Relaxed surfaces of SiGe3O8 (Cmmm)

Miller indices refer to the conventional cell with roughly a = 6.1 Å, b = 6.1 Å, c = 5.6 Å. A slab's termination, or an adsorbate's site, needn't be the most stable one. Unless it was free, the lattice is the bulk crystal's, which may come from another functional.

A (010) slab (12 Ge, 32 O and 4 Si atoms), relaxed in r2SCAN:
48
Lattice="5.6445 0 0 0 6.1443 0 0 0 25.4884" pbc="T T F"
O 1.326 0 6.873
O 4.318 0 6.873
Ge 2.822 0 7.846
Si 0 0 7.921
O 0 1.894 7.969
O 2.822 1.925 7.99
O 2.822 4.22 7.99
O 0 4.25 7.969
Ge 1.395 3.072 8.285
Ge 4.249 3.072 8.285
O 1.347 0 9.228
O 4.298 0 9.228
O 1.352 3.072 10.083
O 4.293 3.072 10.083
Ge 1.387 0 11.075
Ge 4.258 0 11.075
O 2.822 1.2 11.189
O 0 1.258 11.19
O 0 4.886 11.19
O 2.822 4.944 11.189
Si 0 3.072 11.289
Ge 2.822 3.072 11.32
O 1.341 3.072 12.425
O 4.304 3.072 12.425
O 1.341 0 13.063
O 4.304 0 13.063
Si 0 0 14.199
Ge 2.822 0 14.168
O 0 1.814 14.299
O 2.822 1.872 14.299
O 0 4.33 14.299
O 2.822 4.272 14.299
Ge 1.387 3.072 14.413
Ge 4.258 3.072 14.413
O 1.352 0 15.405
O 4.293 0 15.405
O 1.347 3.072 16.261
O 4.298 3.072 16.261
Ge 1.395 0 17.203
Ge 4.249 0 17.203
O 2.822 1.147 17.498
O 0 1.178 17.519
O 0 4.966 17.519
O 2.822 4.997 17.498
Si 0 3.072 17.567
Ge 2.822 3.072 17.643
O 1.326 3.072 18.616
O 4.318 3.072 18.616

A (110) slab (9 Ge, 24 O and 3 Si atoms), relaxed in r2SCAN with the first 12 atoms held:
36
Lattice="4.3522 0 0 0 5.6445 0 0 0 26.4889" pbc="T T F"
O 0.814 1.347 11.302
O 0.814 4.298 11.302
Si 4.337 0 12.128
Ge 4.337 2.822 12.128
O 3.508 1.347 12.954
O 3.508 4.298 12.954
O 1.274 0 13.422
O 1.313 2.822 13.46
Ge 2.154 1.388 14.304
Ge 2.154 4.257 14.304
O 2.994 2.822 15.148
O 3.033 0 15.187
O 0.589 1.316 6.859
O 0.589 4.329 6.859
Ge 0.097 2.822 7.73
Si 0.084 0 7.83
O 3.385 1.344 8.534
O 3.385 4.3 8.534
O 1.227 0 9.104
O 1.268 2.822 9.136
Ge 2.172 1.393 9.948
Ge 2.172 4.252 9.948
O 3.047 0 10.828
O 3.006 2.822 10.794
O 0.8 1.346 15.665
O 0.8 4.299 15.665
Si 4.323 0 16.493
Ge 4.326 2.822 16.481
O 3.441 1.346 17.277
O 3.441 4.299 17.277
O 1.131 0 17.838
O 1.167 2.822 17.888
Ge 2.222 1.401 18.652
Ge 2.222 4.244 18.652
O 2.787 2.822 19.604
O 2.689 0 19.666

A (100) slab (12 Ge, 32 O and 4 Si atoms), relaxed in r2SCAN:
48
Lattice="5.6445 0 0 0 6.1656 0 0 0 25.6084" pbc="T T F"
O 0 0 6.882
O 2.822 0 6.903
Ge 1.395 0 7.972
Ge 4.249 0 7.972
O 1.335 1.965 8.077
O 4.31 1.965 8.077
O 1.335 4.201 8.077
O 4.31 4.201 8.077
Ge 2.822 3.083 8.329
Si 0 3.083 8.39
O 2.822 0 9.318
O 0 0 9.388
O 0 3.083 10.07
O 2.822 3.083 10.127
Si 0 0 11.134
Ge 2.822 0 11.146
O 1.347 1.18 11.243
O 4.298 1.18 11.243
O 1.347 4.985 11.243
O 4.298 4.985 11.243
Ge 1.392 3.083 11.365
Ge 4.253 3.083 11.365
O 2.822 3.083 12.521
O 0 3.083 12.559
O 0 0 13.049
O 2.822 0 13.087
Ge 1.392 0 14.243
Ge 4.253 0 14.243
O 1.347 1.903 14.365
O 4.298 1.903 14.365
O 1.347 4.263 14.365
O 4.298 4.263 14.365
Si 0 3.083 14.475
Ge 2.822 3.083 14.462
O 0 0 15.538
O 2.822 0 15.481
O 0 3.083 16.221
O 2.822 3.083 16.29
Si 0 0 17.219
Ge 2.822 0 17.279
O 1.335 1.118 17.531
O 4.31 1.118 17.531
O 1.335 5.047 17.531
O 4.31 5.047 17.531
Ge 1.395 3.083 17.636
Ge 4.249 3.083 17.636
O 0 3.083 18.726
O 2.822 3.083 18.705

A (221) slab (18 Ge, 48 O and 6 Si atoms), relaxed in r2SCAN with the first 26 atoms held:
72
Lattice="4.3522 0 0 0.015 12.0989 0 0 0 26.1307" pbc="T T F"
O 0.829 9.574 11.011
O 3.063 10.999 11.059
Ge 4.352 7.9 11.251
O 1.289 4.801 11.442
O 3.523 6.226 11.491
Ge 2.169 3.189 11.767
O 3.009 1.547 12.038
O 0.829 12.087 11.98
Si 4.352 10.533 12.266
O 1.328 7.421 12.494
O 3.523 8.98 12.552
Ge 2.169 5.779 12.765
O 0.814 2.742 13.041
O 3.048 4.166 13.089
Ge 4.337 1.068 13.281
O 1.289 10.068 13.473
O 3.523 11.493 13.521
Ge 2.169 8.456 13.797
O 0.814 5.255 14.01
O 3.009 6.814 14.068
Si 4.337 3.701 14.296
O 1.313 0.589 14.524
O 3.508 2.148 14.583
Ge 2.169 11.045 14.796
O 0.814 8.008 15.072
O 3.048 9.433 15.12
O 0.535 11.183 6.908
O 3.4 8.175 7.14
O 1.631 6.22 7.255
Ge 4.273 9.615 7.461
O 3.133 3.321 7.686
O 0.683 1.505 7.845
Ge 2.261 4.753 8.004
Si 0.101 0.031 8.313
O 1.289 9.004 8.45
Ge 2.297 7.397 8.497
O 3.352 10.693 8.553
Ge 4.256 2.637 9.033
O 0.875 4.289 9.016
O 3.252 5.84 9.03
O 3.385 0.979 9.392
O 1.224 11.605 9.482
Ge 2.164 10.006 9.809
O 3.077 8.404 9.923
O 0.912 6.835 9.956
Si 0.054 5.295 10.261
O 3.487 3.738 10.443
O 1.271 2.159 10.464
Ge 2.143 0.554 10.729
Ge 4.305 6.279 15.325
O 3.471 4.652 15.55
O 1.243 3.227 15.58
Ge 2.198 1.62 15.774
O 0.844 10.492 16.111
O 3.068 12.071 16.108
Si 4.315 8.961 16.261
O 3.416 7.431 16.556
O 1.164 5.836 16.675
O 0.935 1.067 17.013
O 3.06 2.618 17.115
Ge 1.987 4.188 17.077
O 1.078 8.38 17.494
Ge 0.053 11.571 17.521
O 3.454 9.923 17.564
Ge 2.259 6.851 17.831
Si 0.003 2.061 17.982
O 0.864 3.36 18.322
O 2.847 5.247 18.278
Ge 2.038 9.442 18.552
O 3.755 0.734 18.733
O 1.2 10.902 18.863
O 2.622 7.932 19.276
